Relaxed surfaces of Zr7N8 (P-1)

Miller indices refer to the conventional cell with roughly a = 5.6 Å, b = 5.6 Å, c = 6.5 Å, alpha = 90.0°, beta = 106.9°, gamma = 99.7°. A slab's termination, or an adsorbate's site, needn't be the most stable one. Unless it was free, the lattice is the bulk crystal's, which may come from another functional.

A (1-12) slab with CO added as an adsorbate (CN32OZr28), relaxed in RPBE with the first 30 atoms held:
62
Lattice="7.2486 0 0 -1.435 11.6438 0 0 0 22.1041" pbc="T T F"
N 1.413 10.194 6.178
N 2.906 5.876 6.343
N -0.011 7.281 6.348
N 4.175 1.386 6.427
N 1.64 3.009 6.363
Zr 3.747 3.539 6.443
N 5.766 4.56 6.362
Zr 0.685 5.037 6.435
Zr 5.033 6.586 6.394
N 4.312 8.772 6.36
N 5.807 11.478 6.441
Zr 2.074 0.704 6.479
Zr 2.144 8.096 6.513
Zr -0.704 9.47 6.539
Zr 3.62 10.989 6.513
N 5.045 6.578 8.481
N 2.131 0.805 8.572
Zr 1.334 2.932 8.584
N 3.63 3.619 8.574
N 0.722 5.121 8.574
N 2.154 7.951 8.61
N -0.803 9.428 8.632
N 3.664 10.954 8.609
Zr 0.025 0.056 8.714
Zr 4.335 1.448 8.675
Zr 5.823 4.356 8.69
Zr 2.917 5.795 8.706
Zr -0.02 7.291 8.724
Zr 4.258 8.749 8.725
N 6.484 2.185 8.751
Zr 2.112 0.747 10.903
N 1.437 2.912 10.855
Zr 3.592 3.66 10.923
Zr 0.639 5.046 10.888
Zr 2.235 8.014 10.862
Zr -0.732 9.472 10.86
Zr 3.606 10.984 10.934
Zr 6.569 2.168 11.039
N 5.777 4.315 11.027
N 2.813 5.805 10.986
N 0.052 7.334 10.963
N 4.342 8.807 10.975
N 4.294 1.508 11.065
N 1.466 10.176 11.114
N 5.798 11.622 11.071
Zr -0.03 7.324 13.05
Zr 5.795 4.577 13.122
Zr 2.807 5.782 13.082
Zr 4.346 8.639 13.069
N 2.183 0.532 13.241
N 6.385 2.14 13.249
N 3.708 3.75 13.18
N 0.663 5.263 13.158
N 2.178 7.97 13.234
Zr 1.525 10.139 13.199
N 3.598 10.817 13.2
Zr 4.011 1.664 13.276
N -0.733 9.48 13.265
Zr -1.356 11.56 13.304
N 5.086 6.56 13.412
C 5.964 1.712 14.476
O 6.765 0.949 15.184

A (1-12) slab with CO added as an adsorbate (CN32OZr28), relaxed in RPBE with the first 30 atoms held:
62
Lattice="7.2486 0 0 -1.435 11.6438 0 0 0 22.1041" pbc="T T F"
N 1.413 10.194 6.178
N 2.906 5.876 6.343
N -0.011 7.281 6.348
N 4.175 1.386 6.427
N 1.64 3.009 6.363
Zr 3.747 3.539 6.443
N 5.766 4.56 6.362
Zr 0.685 5.037 6.435
Zr 5.033 6.586 6.394
N 4.312 8.772 6.36
N 5.807 11.478 6.441
Zr 2.074 0.704 6.479
Zr 2.144 8.096 6.513
Zr -0.704 9.47 6.539
Zr 3.62 10.989 6.513
N 5.045 6.578 8.481
N 2.131 0.805 8.572
Zr 1.334 2.932 8.584
N 3.63 3.619 8.574
N 0.722 5.121 8.574
N 2.154 7.951 8.61
N -0.803 9.428 8.632
N 3.664 10.954 8.609
Zr 0.025 0.056 8.714
Zr 4.335 1.448 8.675
Zr 5.823 4.356 8.69
Zr 2.917 5.795 8.706
Zr -0.02 7.291 8.724
Zr 4.258 8.749 8.725
N 6.484 2.185 8.751
Zr 2.096 0.754 10.913
N 1.437 2.925 10.85
Zr 0.627 5.05 10.902
Zr 2.237 8.007 10.875
Zr -0.738 9.466 10.865
Zr 3.593 10.971 10.918
N 4.29 1.493 11.039
Zr 6.577 2.173 10.993
Zr 3.628 3.678 10.951
N 2.821 5.801 11
N 0.05 7.331 10.974
N 4.341 8.804 10.997
N 5.795 4.301 11.05
N 1.449 10.177 11.121
N 5.775 11.625 11.056
N 6.382 2.13 13.11
Zr 2.836 5.77 13.097
Zr -0.04 7.32 13.062
Zr 4.345 8.654 13.095
N 2.166 0.568 13.249
Zr 4.047 1.538 13.176
N 3.744 3.704 13.167
N 0.673 5.272 13.152
N 2.171 7.971 13.244
Zr 1.478 10.132 13.203
Zr 0.023 0.003 13.289
Zr 5.835 4.528 13.277
N -0.753 9.493 13.276
N 3.559 10.902 13.252
N 5.085 6.548 13.455
C 6.586 2.019 14.449
O 6.312 3.077 15.153
